Relaxed structures from a DFT study of one Mo atom on free-standing monolayer h-BN with a Stone-Wales defect

They can include metastable forms and reference structures, such as a clean host or a free molecule. Learned potentials proposed many of the starting structures, and made any amorphous part.

A slab (B36MoN36, net moment 4 μB), relaxed in r2SCAN+rVV10:
73
Lattice="14.9964 0 0 -7.4982 12.9873 0 0 0 14" pbc="T T F"
B 1.883 0.403 5.503
B 4.382 0.402 5.511
B 6.881 0.402 5.514
B 9.38 0.402 5.511
B 11.878 0.403 5.503
B 14.379 0.403 5.498
N -0.617 1.845 5.506
N 1.882 1.845 5.509
N 4.381 1.845 5.513
N 6.881 1.845 5.515
N 9.38 1.845 5.514
N 11.879 1.845 5.509
B 0.632 2.567 5.51
B 3.132 2.567 5.512
B 5.631 2.566 5.514
B 8.13 2.566 5.515
B 10.63 2.567 5.513
B 13.129 2.567 5.51
N -1.867 4.009 5.514
N 0.632 4.009 5.513
N 3.132 4.009 5.513
N 5.631 4.009 5.513
N 8.13 4.009 5.514
N 10.63 4.009 5.515
B -0.617 4.731 5.514
B 1.882 4.731 5.513
B 4.381 4.731 5.512
B 6.881 4.73 5.512
B 9.38 4.731 5.513
B 11.88 4.731 5.515
N -3.117 6.174 5.514
N -0.617 6.174 5.515
N 1.882 6.174 5.512
N 4.381 6.174 5.507
N 6.881 6.174 5.505
N 9.38 6.174 5.509
B -1.867 6.895 5.514
B 0.632 6.895 5.513
B 3.131 6.895 5.507
B 5.631 6.894 5.501
B 8.131 6.894 5.503
B 10.63 6.895 5.51
N -4.367 8.338 5.505
N -1.867 8.338 5.512
N 0.632 8.338 5.511
N 3.132 8.338 5.502
N 5.63 8.338 5.49
N 8.131 8.338 5.491
B -3.117 9.06 5.509
B -0.618 9.06 5.512
B 1.882 9.06 5.507
B 4.38 9.059 5.495
B 6.881 9.055 5.49
B 9.381 9.059 5.497
N -5.615 10.503 5.492
N -3.117 10.503 5.508
N -0.618 10.503 5.512
N 1.882 10.503 5.506
N 4.38 10.503 5.49
N 6.881 10.503 5.483
B -4.365 11.225 5.503
B -1.867 11.225 5.512
B 0.632 11.225 5.511
B 3.13 11.225 5.501
B 5.627 11.227 5.49
B 8.134 11.227 5.491
N -6.866 12.668 5.493
N -4.366 12.668 5.506
N -1.867 12.668 5.512
N 0.632 12.668 5.512
N 3.131 12.668 5.505
N 5.631 12.668 5.492
Mo 6.883 10.441 8.517

A slab (B36MoN36, net moment 2 μB), relaxed in r2SCAN+rVV10:
73
Lattice="14.9964 0 0 -7.4982 12.9873 0 0 0 14" pbc="T T F"
N 6.799 10.266 5.502
B 5.554 11.014 5.627
B 6.847 8.864 5.682
N 4.299 10.362 5.687
N 5.589 8.187 5.794
B 4.336 8.932 5.832
N 8.13 8.224 5.887
B 3.105 11.146 5.935
B 7.931 11.066 5.894
N 5.683 12.431 5.88
B 9.341 9.007 6.036
B 11.993 0.272 6.106
B 5.639 6.797 6.121
B 8.162 6.795 6.087
N 3.097 8.275 6.113
N -5.728 10.478 6.07
N 1.841 10.461 6.085
B 7.119 12.524 6.126
N 3.183 12.59 6.065
B 9.424 0.33 6.24
N 6.908 6.087 6.178
N 9.421 6.089 6.232
N -4.397 8.301 6.22
B 1.851 9.023 6.189
B 0.594 11.194 6.23
N 9.467 1.768 6.35
B 9.454 4.643 6.34
B 10.648 6.841 6.291
B -3.179 9.069 6.327
N -0.68 10.502 6.318
B -4.517 11.266 6.33
N 0.63 12.632 6.285
B 6.867 0.367 6.432
N 12.041 1.72 6.36
B 8.202 2.495 6.424
B 10.754 2.461 6.376
N 8.195 3.936 6.39
N 10.72 3.915 6.41
B 6.936 4.665 6.395
N 4.402 6.143 6.419
B 3.144 6.876 6.417
N -1.915 8.344 6.421
N 0.6 8.336 6.394
B -0.662 9.059 6.378
N -3.228 10.532 6.351
B -1.948 11.227 6.383
N 6.925 1.803 6.509
B 11.956 4.658 6.508
N -3.092 6.121 6.452
B -1.877 6.895 6.516
N -1.934 12.669 6.471
B 4.3 0.413 6.631
N 0.302 0.64 6.579
B 13.296 2.456 6.593
N 5.685 3.981 6.61
B 0.631 6.912 6.611
N -4.544 12.734 6.566
B 5.685 2.538 6.655
N -1.773 3.937 6.676
B 4.446 4.74 6.692
N -0.621 6.195 6.688
N 1.906 6.22 6.715
B 1.781 0.669 6.776
N -0.333 1.912 6.789
N 4.419 1.851 6.808
B -0.583 4.76 6.843
B 3.245 2.656 7.043
N 3.214 4.088 7.007
B 1.952 4.82 6.989
B 0.77 2.746 7.107
N 0.691 4.149 7.128
N 2 2.01 7.184
Mo 7.454 11.335 8.498

A slab (B36MoN36, net moment 4 μB), relaxed in r2SCAN+rVV10:
73
Lattice="14.9964 0 0 -7.4982 12.9873 0 0 0 14" pbc="T T F"
N 6.803 10.269 5.501
B 5.558 11.018 5.627
B 6.851 8.868 5.685
N 4.303 10.366 5.691
N 5.593 8.191 5.801
B 4.34 8.936 5.839
N 8.134 8.227 5.891
B 3.109 11.149 5.939
B 7.935 11.069 5.894
N 5.687 12.435 5.878
B 9.346 9.011 6.038
B 11.997 0.275 6.107
B 5.643 6.802 6.131
B 8.165 6.799 6.094
N 3.102 8.279 6.124
N -5.724 10.482 6.069
N 1.845 10.465 6.092
B 7.122 12.527 6.126
N 3.187 12.594 6.068
B 9.428 0.334 6.243
N 6.912 6.091 6.187
N 9.425 6.092 6.237
N -4.393 8.305 6.223
B 1.855 9.026 6.198
B 0.598 11.197 6.236
B 9.458 4.647 6.345
B 10.652 6.845 6.295
B -3.175 9.073 6.33
N -0.676 10.505 6.323
B -4.512 11.269 6.331
N 0.634 12.636 6.289
B 6.871 0.371 6.436
N 12.045 1.723 6.361
N 9.471 1.772 6.354
B 8.206 2.499 6.429
B 10.758 2.465 6.379
N 8.199 3.94 6.396
N 10.724 3.919 6.413
B 6.94 4.668 6.403
N 4.406 6.148 6.43
B 3.149 6.88 6.428
N -1.911 8.348 6.425
N 0.604 8.34 6.402
B -0.658 9.063 6.384
N -3.224 10.536 6.353
B -1.944 11.231 6.387
N 6.929 1.807 6.514
B 11.96 4.662 6.511
N -3.088 6.125 6.456
B -1.873 6.898 6.521
N -1.93 12.673 6.475
B 4.303 0.417 6.635
N 0.305 0.643 6.579
B 13.3 2.46 6.595
N 5.689 3.984 6.619
B 0.635 6.916 6.619
N -4.54 12.737 6.569
B 5.689 2.541 6.662
N -1.769 3.94 6.678
B 4.45 4.743 6.701
N -0.617 6.199 6.693
N 1.91 6.224 6.724
B 1.785 0.672 6.778
N -0.329 1.915 6.79
N 4.422 1.855 6.813
B -0.579 4.763 6.847
B 3.249 2.659 7.048
N 3.218 4.092 7.015
B 1.956 4.823 6.997
B 0.774 2.749 7.11
N 0.695 4.151 7.132
N 2.003 2.013 7.187
Mo 7.475 11.351 8.499

A slab (B36MoN36), relaxed in r2SCAN+rVV10:
73
Lattice="14.9964 0 0 -7.4982 12.9873 0 0 0 14" pbc="T T F"
Mo -6.827 12.231 5.285
B 6.996 12.764 6.963
B 8.023 10.97 7.085
N 5.571 12.472 7.23
N 6.783 10.297 7.383
B 5.531 11.047 7.415
B 11.914 0.278 7.595
N -5.711 10.434 7.602
N 4.308 10.385 7.742
N 3.119 12.585 7.728
N 11.974 1.723 7.842
B 6.827 8.921 7.768
B 9.33 8.986 7.813
B 3.079 11.144 7.803
B -4.51 11.228 7.82
B 9.369 0.326 7.868
N 0.246 0.555 7.896
N 9.408 1.768 7.931
B 10.695 2.458 7.943
N 8.098 8.237 7.854
N -3.232 10.498 7.945
N 0.586 12.618 7.937
B 6.823 0.353 8.022
B 8.125 6.805 8.03
N 5.589 8.245 8.016
N -4.411 8.277 7.968
B -3.187 9.038 8.003
B 4.334 8.972 7.988
N 1.822 10.45 7.972
N -0.699 10.475 8.036
B -1.964 11.201 7.998
B 0.568 11.178 7.979
N -1.968 12.645 8.019
N -4.57 12.698 7.974
B 4.259 0.386 8.113
B 1.715 0.607 8.138
N 6.873 1.791 8.104
B 13.24 2.42 8.099
B 8.149 2.489 8.057
N 8.146 3.93 8.121
N 10.67 3.906 8.052
B 9.407 4.636 8.078
B 11.917 4.632 8.147
N -3.12 6.095 8.144
N 9.383 6.085 8.055
B 10.621 6.822 8.052
N -1.931 8.313 8.128
B -0.68 9.033 8.138
B 1.833 9.018 8.144
B 6.893 4.659 8.225
N 6.877 6.099 8.171
B 5.62 6.826 8.209
B -1.901 6.862 8.219
N 0.578 8.314 8.249
N 3.089 8.292 8.2
N -0.405 1.829 8.272
N 4.365 1.818 8.332
B 5.632 2.516 8.274
N -1.816 3.899 8.256
N 5.638 3.959 8.361
N 4.375 6.142 8.406
N -0.652 6.153 8.391
B 0.598 6.88 8.411
B 3.117 6.871 8.399
B -0.626 4.707 8.467
B 4.4 4.709 8.493
N 1.866 6.181 8.543
N 1.931 1.925 8.634
B 3.175 2.591 8.583
B 0.702 2.655 8.61
N 3.155 4.025 8.67
N 0.637 4.063 8.715
B 1.896 4.755 8.679

A slab (B36MoN36), relaxed in r2SCAN+rVV10:
73
Lattice="14.9964 0 0 -7.4982 12.9873 0 0 0 14" pbc="T T F"
Mo -6.758 12.523 5.189
N 6.776 10.279 7.161
B 5.536 11.035 7.273
B 7.941 11.106 7.346
B 6.826 8.892 7.425
N 4.287 10.381 7.425
N 5.663 12.467 7.397
B 7.12 12.591 7.524
N 5.574 8.219 7.599
N 8.109 8.248 7.602
B 4.322 8.958 7.615
B 3.088 11.165 7.623
B 11.976 0.296 7.679
B 9.322 9.033 7.693
N -5.744 10.505 7.651
N 3.163 12.612 7.691
B 8.141 6.82 7.809
N 1.825 10.48 7.791
B 9.405 0.351 7.865
N 12.021 1.742 7.945
N 6.889 6.113 7.93
N 9.401 6.111 7.92
B 5.622 6.825 7.903
N -4.416 8.324 7.881
N 3.083 8.3 7.895
B 1.835 9.043 7.927
B 0.576 11.212 7.897
B -4.532 11.285 7.922
N 0.611 12.652 7.921
N 9.445 1.79 7.968
B 10.733 2.481 7.989
N 10.699 3.935 8.049
B 9.433 4.664 8.009
B 10.628 6.863 7.959
B -3.195 9.087 7.973
N -3.245 10.55 7.976
N -0.697 10.519 7.98
B -1.966 11.245 8.015
B 6.847 0.387 8.058
N 0.282 0.642 8.148
N 6.903 1.822 8.145
B 8.181 2.515 8.066
N 8.174 3.957 8.065
B 6.915 4.685 8.106
B 11.936 4.675 8.15
N -3.112 6.14 8.108
N -1.933 8.361 8.085
N 0.582 8.354 8.111
B -0.68 9.076 8.059
N -1.953 12.688 8.088
B 4.279 0.431 8.239
B 13.275 2.469 8.201
N 4.384 6.166 8.187
B -1.896 6.911 8.182
B 3.126 6.897 8.18
N -4.563 12.752 8.152
B 5.662 2.554 8.31
N -1.794 3.95 8.31
N 5.664 3.997 8.309
B 0.61 6.928 8.32
B 1.756 0.678 8.364
N -0.361 1.911 8.41
N 4.395 1.865 8.44
B 4.424 4.753 8.41
N -0.642 6.208 8.366
N 1.883 6.233 8.44
B -0.606 4.769 8.5
B 0.74 2.743 8.744
B 3.217 2.659 8.69
N 3.188 4.093 8.691
B 1.925 4.824 8.679
N 1.972 2.008 8.811
N 0.663 4.147 8.787

A slab (B36MoN36, net moment 4 μB), relaxed in r2SCAN+rVV10:
73
Lattice="14.9964 0 0 -7.4982 12.9873 0 0 0 14" pbc="T T F"
Mo -6.743 12.473 5.187
N 6.788 10.247 7.171
B 5.548 11.003 7.281
B 7.953 11.074 7.349
B 6.838 8.861 7.441
N 4.3 10.349 7.438
N 5.675 12.436 7.397
B 7.133 12.561 7.521
N 5.587 8.189 7.621
N 8.121 8.217 7.617
B 4.335 8.928 7.635
B 3.1 11.134 7.633
B 11.988 0.266 7.68
B 9.334 9.003 7.703
N -5.731 10.474 7.655
N 3.176 12.581 7.696
B 8.153 6.79 7.826
N 1.838 10.449 7.804
B 9.417 0.321 7.87
N 12.033 1.712 7.945
N 9.413 6.08 7.934
B 5.635 6.795 7.926
N -4.403 8.293 7.889
N 3.096 8.27 7.916
B 1.847 9.013 7.944
B 0.589 11.182 7.905
B -4.52 11.254 7.924
N 0.624 12.622 7.926
N 9.458 1.76 7.973
B 10.746 2.451 7.993
B 9.445 4.633 8.02
N 6.902 6.083 7.951
B 10.641 6.833 7.97
B -3.182 9.057 7.981
N -3.232 10.519 7.98
N -0.684 10.488 7.989
B -1.953 11.215 8.021
B 6.859 0.356 8.064
N 0.295 0.613 8.142
B 8.193 2.485 8.075
N 8.187 3.926 8.078
N 10.712 3.904 8.055
B 6.928 4.655 8.123
N -3.099 6.109 8.117
N -1.92 8.33 8.094
N 0.595 8.324 8.127
B -0.667 9.046 8.07
N -1.94 12.657 8.092
B 4.292 0.4 8.243
N 6.915 1.792 8.154
B 13.288 2.439 8.201
B 11.949 4.645 8.156
N 4.397 6.136 8.211
B -1.883 6.88 8.192
B 3.139 6.867 8.203
N -4.55 12.722 8.153
B 5.675 2.523 8.321
N -1.782 3.919 8.313
N 5.677 3.966 8.326
B 0.622 6.897 8.336
B 1.768 0.648 8.362
N 4.407 1.834 8.448
N -0.348 1.881 8.406
B 4.437 4.722 8.429
N -0.629 6.177 8.377
B -0.594 4.738 8.508
N 1.895 6.202 8.46
B 3.229 2.628 8.698
B 0.752 2.711 8.746
N 3.2 4.062 8.706
B 1.937 4.793 8.694
N 1.984 1.977 8.813
N 0.675 4.116 8.796

A slab (B36MoN36), relaxed in r2SCAN+rVV10:
73
Lattice="14.9964 0 0 -7.4982 12.9873 0 0 0 14" pbc="T T F"
N 3.121 8.272 5.742
B 4.376 8.976 5.726
N 4.354 10.414 5.748
B 3.134 6.835 5.832
N 5.637 8.261 5.785
B 1.876 9.008 5.828
N 1.884 6.13 5.95
N 4.391 6.113 5.86
B 5.645 6.826 5.87
N 0.624 8.295 5.937
N 1.874 10.456 5.861
B 3.129 11.17 5.877
B 4.4 4.679 6.001
N 6.901 6.115 6.01
B 0.633 6.854 6.013
B 6.881 8.974 5.987
B 5.587 11.081 6.007
B 0.628 11.178 5.995
B 9.4 0.347 6.136
B 6.897 0.355 6.137
B 5.653 2.52 6.144
N 3.149 3.975 6.127
N 5.653 3.959 6.057
B 1.901 4.704 6.136
B 6.907 4.674 6.078
B 8.147 6.836 6.143
B -0.624 9.019 6.058
N 6.849 10.396 6.085
N -0.627 10.462 6.068
N 0.646 12.62 6.072
N 3.15 12.614 6.077
N 6.908 1.797 6.152
B 8.166 2.51 6.201
N 8.158 3.953 6.195
N -0.613 6.142 6.178
B -1.865 6.86 6.218
N -1.873 8.303 6.18
N 8.136 8.279 6.191
B -1.876 11.184 6.199
N -1.855 12.626 6.196
B 4.404 0.368 6.316
N 4.4 1.811 6.25
N 9.423 1.786 6.266
B 3.154 2.548 6.331
B 9.408 4.668 6.278
N -3.107 6.129 6.298
N 9.396 6.114 6.253
B 10.636 6.849 6.294
N -4.371 8.298 6.341
B -3.124 9.026 6.289
N -3.134 10.47 6.327
B 11.896 0.318 6.354
B 10.682 2.495 6.427
N 10.66 3.945 6.399
N 0.664 4.016 6.388
B -0.6 4.713 6.366
B 11.901 4.684 6.39
B 9.369 9.016 6.397
N 5.572 12.473 6.357
N -1.841 3.977 6.502
B -4.385 11.197 6.511
N -4.334 12.65 6.537
N 11.943 1.762 6.614
N -5.646 10.464 6.631
N 1.927 1.874 6.689
B 0.71 2.649 6.819
B 13.171 2.558 6.813
B 7.96 11.048 6.773
B 2.009 0.447 6.958
B 6.639 12.691 7.241
N -0.53 2.091 7.32
N -0.401 0.828 7.893
Mo -6.657 12.352 8.274

A slab (B36MoN36), relaxed in r2SCAN+rVV10:
73
Lattice="14.9964 0 0 -7.4982 12.9873 0 0 0 14" pbc="T T F"
N -0.611 6.142 5.749
N 1.912 6.145 5.826
B -1.864 6.84 5.793
B 0.651 6.859 5.786
B -0.622 4.719 5.949
N -3.107 6.089 5.853
B 3.161 6.846 5.904
B 10.64 6.791 5.91
N -4.348 8.234 5.937
N -1.854 8.282 5.851
N 0.652 8.303 5.865
B -0.605 9.015 5.945
B 1.918 4.724 6.039
B 11.887 4.654 6.043
N 4.395 6.092 5.988
N 9.394 6.058 5.998
B 5.645 6.797 6.003
B 8.14 6.773 6.006
N 5.644 8.242 6.013
N 8.143 8.219 6.019
N 3.155 8.287 5.951
B -3.103 8.979 5.973
B 1.905 9.016 5.999
N -1.856 3.966 6.125
N 0.648 4.071 6.081
N 6.888 6.06 6.052
B 6.894 8.939 6.108
B 9.401 8.92 6.087
B 4.404 8.986 6.076
N 10.654 3.911 6.234
B 6.881 4.62 6.215
B 9.395 4.619 6.163
B 4.389 4.655 6.185
N -3.096 10.403 6.19
N -0.605 10.448 6.157
N 1.908 10.449 6.206
N 5.623 3.912 6.332
N 8.139 3.908 6.289
N 3.133 3.967 6.292
N 4.403 10.414 6.303
B -1.863 11.155 6.302
B 0.649 11.161 6.28
B 8.134 2.472 6.448
N -5.591 10.335 6.38
N 6.888 10.356 6.389
B 3.162 11.155 6.379
B 6.87 0.316 6.523
B 9.415 0.319 6.532
N 6.867 1.761 6.54
N 9.405 1.763 6.52
B 5.594 2.472 6.546
B 10.67 2.476 6.487
B -4.321 11.081 6.502
N -1.894 12.586 6.544
N 0.647 12.594 6.46
B 5.642 11.086 6.577
N 3.191 12.592 6.586
N 11.939 1.778 6.72
B 13.135 2.616 6.678
B 8.138 10.945 6.725
B 4.316 0.292 6.803
B 11.966 0.307 6.804
N 4.322 1.772 6.779
B 3.104 2.59 6.793
B 0.639 2.874 6.81
N -4.348 12.428 6.997
N 5.683 12.466 7.015
N -0.59 2.259 7.193
N 1.807 2.171 7.27
B 6.948 12.798 7.695
B 1.244 1.086 8.027
N -0.2 1.154 7.957
Mo -5.918 12.027 8.251

A slab (B36MoN36, net moment 2 μB), relaxed in r2SCAN+rVV10:
73
Lattice="14.9964 0 0 -7.4982 12.9873 0 0 0 14" pbc="T T F"
N -4.266 12.593 5.706
B -4.31 11.168 5.846
N 5.626 8.234 5.907
N 0.637 8.276 5.932
N 3.131 8.257 5.903
B 6.87 8.949 5.936
B 1.887 8.993 5.93
B 4.376 8.964 5.887
N -3.089 10.426 5.93
N 4.354 10.403 5.914
N 6.829 10.378 5.909
N -0.618 6.126 6.049
N 1.895 6.12 6.037
B 0.638 6.837 5.991
B 3.144 6.823 5.993
B 5.637 6.8 6.031
N -1.862 8.276 5.992
B -3.107 8.995 6.005
B -0.611 9 5.958
N -0.603 10.442 5.978
N 1.888 10.436 5.992
N -5.632 10.509 6.047
B 5.587 11.095 6.011
B -1.846 11.168 5.973
B 0.646 11.162 6.046
B 3.135 11.153 6.046
B 4.404 0.341 6.072
N -3.114 6.115 6.139
N 4.387 6.087 6.068
N 6.893 6.094 6.137
B -1.868 6.839 6.055
B 8.144 6.822 6.13
B 10.632 6.84 6.135
N -4.371 8.294 6.074
N 8.139 8.272 6.06
B 9.376 9.025 6.089
B 8.001 11.136 6.147
N -1.834 12.612 6.064
B 6.91 0.334 6.19
B -0.622 4.702 6.22
B 1.908 4.703 6.234
B 4.393 4.655 6.248
N 9.393 6.104 6.197
N 0.664 12.6 6.169
N 3.175 12.59 6.236
B 9.418 0.326 6.266
N 6.893 1.775 6.295
B 8.152 2.491 6.326
N 5.641 3.933 6.317
N 8.149 3.935 6.313
N 0.648 4.029 6.288
B 6.896 4.652 6.256
B 9.401 4.656 6.291
B 11.892 4.67 6.279
N 5.661 12.496 6.323
B 11.941 0.302 6.414
N 4.359 1.764 6.424
N 9.412 1.768 6.358
B 5.63 2.487 6.353
B 10.67 2.482 6.438
N 10.653 3.933 6.362
N -1.852 3.959 6.361
N 3.139 3.951 6.387
N 11.93 1.752 6.582
B 3.139 2.525 6.664
B 13.149 2.533 6.692
B 7.015 12.785 6.702
B 0.649 2.712 6.771
Mo -5.906 12.806 6.766
N -0.556 2.043 7.078
N 1.845 1.963 7.134
N -0.181 0.811 7.818
B 1.256 1.02 8.294

A slab (B36MoN36), relaxed in r2SCAN+rVV10:
73
Lattice="14.9964 0 0 -7.4982 12.9873 0 0 0 14" pbc="T T F"
Mo -6.646 12.357 5.728
N -0.393 0.833 6.106
N -0.526 2.093 6.686
B 6.638 12.691 6.741
B 2.01 0.448 7.057
B 0.71 2.65 7.196
B 13.172 2.558 7.188
B 7.961 11.049 7.221
N 1.927 1.874 7.331
N 11.942 1.762 7.381
N -5.645 10.464 7.366
N -1.841 3.977 7.501
B -4.384 11.197 7.494
N -4.334 12.65 7.478
B 11.894 0.317 7.635
B 10.682 2.495 7.572
N 10.659 3.945 7.6
N 0.663 4.016 7.628
B -0.6 4.712 7.643
B 11.901 4.684 7.61
B 9.369 9.016 7.599
N 5.569 12.47 7.622
B 4.404 0.368 7.702
N 9.422 1.787 7.736
B 3.154 2.547 7.69
B 9.407 4.668 7.723
N -3.107 6.129 7.7
N 9.396 6.115 7.745
B 10.636 6.849 7.703
N -4.371 8.298 7.655
B -3.123 9.025 7.71
N -3.133 10.47 7.677
N 4.399 1.81 7.772
B 8.166 2.51 7.807
N 8.158 3.953 7.811
N -0.614 6.142 7.828
B -1.865 6.86 7.784
N -1.873 8.303 7.821
N 8.136 8.279 7.804
B -1.876 11.184 7.808
N -1.855 12.626 7.817
B 9.4 0.348 7.865
B 6.897 0.355 7.874
N 6.908 1.797 7.861
B 5.653 2.52 7.873
N 3.149 3.975 7.894
B 1.901 4.703 7.881
B 6.907 4.674 7.931
B 8.147 6.836 7.856
B -0.624 9.019 7.945
N 6.848 10.396 7.903
N -0.627 10.462 7.936
N 0.646 12.62 7.933
N 3.149 12.614 7.918
N 5.653 3.959 7.959
B 4.399 4.679 8.016
N 6.901 6.115 7.994
B 0.632 6.854 7.995
B 6.88 8.975 8.007
B 5.585 11.08 7.978
B 0.628 11.178 8.009
N 1.883 6.13 8.064
B 5.645 6.826 8.135
N 0.624 8.295 8.068
N 1.873 10.456 8.139
B 3.129 11.17 8.118
N 4.391 6.113 8.152
B 3.134 6.835 8.178
N 5.638 8.262 8.212
B 1.876 9.009 8.175
N 4.354 10.414 8.245
N 3.121 8.272 8.263
B 4.376 8.976 8.272

A slab (B36MoN36, net moment 4 μB), relaxed in r2SCAN+rVV10:
73
Lattice="14.9964 0 0 -7.4982 12.9873 0 0 0 14" pbc="T T F"
B 1.874 0.361 5.483
B 4.373 0.361 5.494
B 6.872 0.361 5.494
B 9.371 0.361 5.481
B 11.869 0.359 5.462
B 14.373 0.36 5.465
N -0.625 1.804 5.456
N 1.874 1.804 5.481
N 4.373 1.804 5.493
N 6.872 1.804 5.493
N 9.371 1.804 5.48
N 11.87 1.804 5.456
B 0.626 2.527 5.471
B 3.124 2.526 5.489
B 5.623 2.526 5.494
B 8.121 2.526 5.489
B 10.619 2.527 5.471
B 13.121 2.528 5.46
N -1.876 3.969 5.467
N 0.624 3.969 5.478
N 3.123 3.969 5.49
N 5.623 3.968 5.494
N 8.122 3.969 5.49
N 10.621 3.969 5.478
B -0.625 4.691 5.477
B 1.874 4.69 5.487
B 4.373 4.69 5.494
B 6.872 4.69 5.494
B 9.371 4.69 5.487
B 11.871 4.691 5.478
N -3.126 6.133 5.486
N -0.626 6.133 5.486
N 1.874 6.133 5.491
N 4.373 6.133 5.494
N 6.872 6.133 5.495
N 9.372 6.133 5.491
B -1.876 6.855 5.489
B 0.624 6.855 5.491
B 3.123 6.854 5.494
B 5.623 6.854 5.495
B 8.122 6.854 5.494
B 10.621 6.855 5.491
N -4.375 8.297 5.495
N -1.876 8.297 5.494
N 0.624 8.297 5.494
N 3.123 8.297 5.493
N 5.623 8.297 5.493
N 8.122 8.297 5.494
B -3.125 9.019 5.496
B -0.626 9.019 5.495
B 1.873 9.019 5.493
B 4.373 9.018 5.491
B 6.872 9.018 5.491
B 9.372 9.019 5.494
N -5.625 10.462 5.491
N -3.125 10.462 5.497
N -0.626 10.462 5.496
N 1.873 10.462 5.49
N 4.373 10.462 5.483
N 6.872 10.462 5.484
B -4.375 11.183 5.494
B -1.876 11.184 5.497
B 0.624 11.183 5.493
B 3.123 11.183 5.482
B 5.623 11.181 5.476
B 8.122 11.183 5.484
N -6.874 12.626 5.474
N -4.375 12.627 5.491
N -1.876 12.627 5.497
N 0.624 12.627 5.49
N 3.123 12.626 5.472
N 5.622 12.626 5.459
Mo 13.122 1.114 8.544

A slab (B36MoN36), relaxed in r2SCAN+rVV10:
73
Lattice="14.9964 0 0 -7.4982 12.9873 0 0 0 14" pbc="T T F"
Mo -5.926 12.046 5.738
B 1.237 1.103 5.985
N -0.205 1.169 6.059
B 6.94 12.809 6.298
N 1.8 2.179 6.754
N -0.594 2.262 6.84
N -4.354 12.438 6.993
N 5.675 12.474 6.977
B 4.309 0.3 7.195
B 11.959 0.315 7.196
N 4.316 1.78 7.23
B 3.098 2.598 7.226
B 0.633 2.877 7.224
N 11.932 1.786 7.29
B 13.128 2.621 7.345
B 8.131 10.953 7.258
B 5.634 11.093 7.412
N 3.184 12.599 7.411
B 6.863 0.324 7.476
B 9.408 0.327 7.467
N 6.861 1.769 7.463
N 9.398 1.77 7.483
B 5.588 2.479 7.461
B 10.663 2.483 7.52
B -4.328 11.088 7.481
N -1.901 12.594 7.451
N 0.64 12.601 7.537
B 8.128 2.479 7.555
N -5.598 10.341 7.597
N 6.881 10.364 7.595
B 3.155 11.162 7.615
N 5.616 3.92 7.676
N 8.132 3.916 7.713
N 3.127 3.974 7.73
N 4.396 10.421 7.689
B -1.869 11.162 7.687
B 0.642 11.168 7.714
N 10.648 3.918 7.773
B 6.875 4.628 7.787
B 9.388 4.626 7.838
B 4.383 4.663 7.828
N -3.102 10.409 7.794
N -0.612 10.454 7.835
N 1.901 10.456 7.788
N -1.863 3.972 7.898
N 6.881 6.068 7.945
B 6.888 8.947 7.878
B 9.394 8.927 7.893
B 4.398 8.994 7.918
N 0.642 4.075 7.953
B 1.912 4.731 7.985
B 11.88 4.661 7.968
N 4.389 6.1 8.018
N 9.387 6.066 7.996
B 5.639 6.805 7.995
B 8.134 6.781 7.986
N -4.355 8.241 8.047
N 8.137 8.227 7.965
N 3.149 8.295 8.048
N 5.638 8.25 7.978
B -3.11 8.985 8.013
B -0.612 9.022 8.049
B 1.898 9.023 7.998
B -0.629 4.725 8.075
N -3.113 6.097 8.149
B 10.633 6.799 8.083
B 3.154 6.853 8.102
N -1.86 8.289 8.142
N 0.645 8.31 8.135
N 1.905 6.153 8.187
B -1.871 6.848 8.208
B 0.644 6.867 8.222
N -0.618 6.149 8.262

A slab (B36MoN36), relaxed in r2SCAN+rVV10:
73
Lattice="14.9964 0 0 -7.4982 12.9873 0 0 0 14" pbc="T T F"
Mo -6.083 12.819 5.677
B 8.112 11.018 6.405
N 6.847 10.329 6.544
B 5.589 11.075 6.608
N 5.605 12.522 6.616
N -4.322 12.554 6.66
N -5.622 10.376 6.82
N 4.353 10.391 6.838
B 6.985 12.904 6.804
B 6.869 8.926 6.871
B -4.354 11.122 6.862
N 5.619 8.233 7.039
N 8.126 8.225 7.039
B 4.369 8.963 7.023
B 9.377 8.953 7.048
B 3.132 11.153 6.996
B 4.329 0.34 7.071
B 11.944 0.313 7.062
N -3.122 10.423 7.129
N 1.88 10.446 7.135
N 3.163 12.603 7.063
B 6.869 0.337 7.229
B 9.404 0.33 7.203
B 8.135 6.796 7.238
N 3.125 8.276 7.236
N -0.626 10.454 7.238
B -1.882 11.168 7.169
B 0.629 11.169 7.191
N -1.891 12.614 7.158
N 0.637 12.611 7.199
N 6.873 1.778 7.296
N 9.418 1.769 7.317
B 8.145 2.483 7.342
N 6.882 6.082 7.297
B 5.632 6.81 7.254
N -4.371 8.254 7.257
B -3.127 8.99 7.272
B 1.879 9.009 7.258
N 4.319 1.783 7.365
B 5.603 2.488 7.377
B 10.691 2.468 7.444
N 8.143 3.923 7.394
B 6.885 4.642 7.385
B 9.401 4.637 7.439
N 4.384 6.117 7.43
N 9.388 6.082 7.373
B 10.631 6.818 7.401
B 3.139 6.855 7.448
N -1.876 8.291 7.419
N 0.629 8.304 7.422
B -0.627 9.017 7.361
B 1.265 0.784 7.53
N 11.978 1.739 7.462
N 5.624 3.933 7.451
N 10.662 3.918 7.54
B 4.389 4.683 7.554
N -3.115 6.115 7.574
B -1.877 6.862 7.588
B 0.633 6.881 7.638
B 3.129 2.549 7.738
B 11.893 4.671 7.673
N 1.896 6.174 7.686
N 3.146 3.996 7.789
N -0.625 6.173 7.763
N -0.108 0.693 7.914
B 13.155 2.515 7.898
N -1.858 3.976 7.911
B 1.913 4.763 7.927
B -0.627 4.758 8.001
N 1.862 1.951 8.07
N 0.652 4.133 8.235
N -0.571 1.965 8.318
B 0.663 2.733 8.323
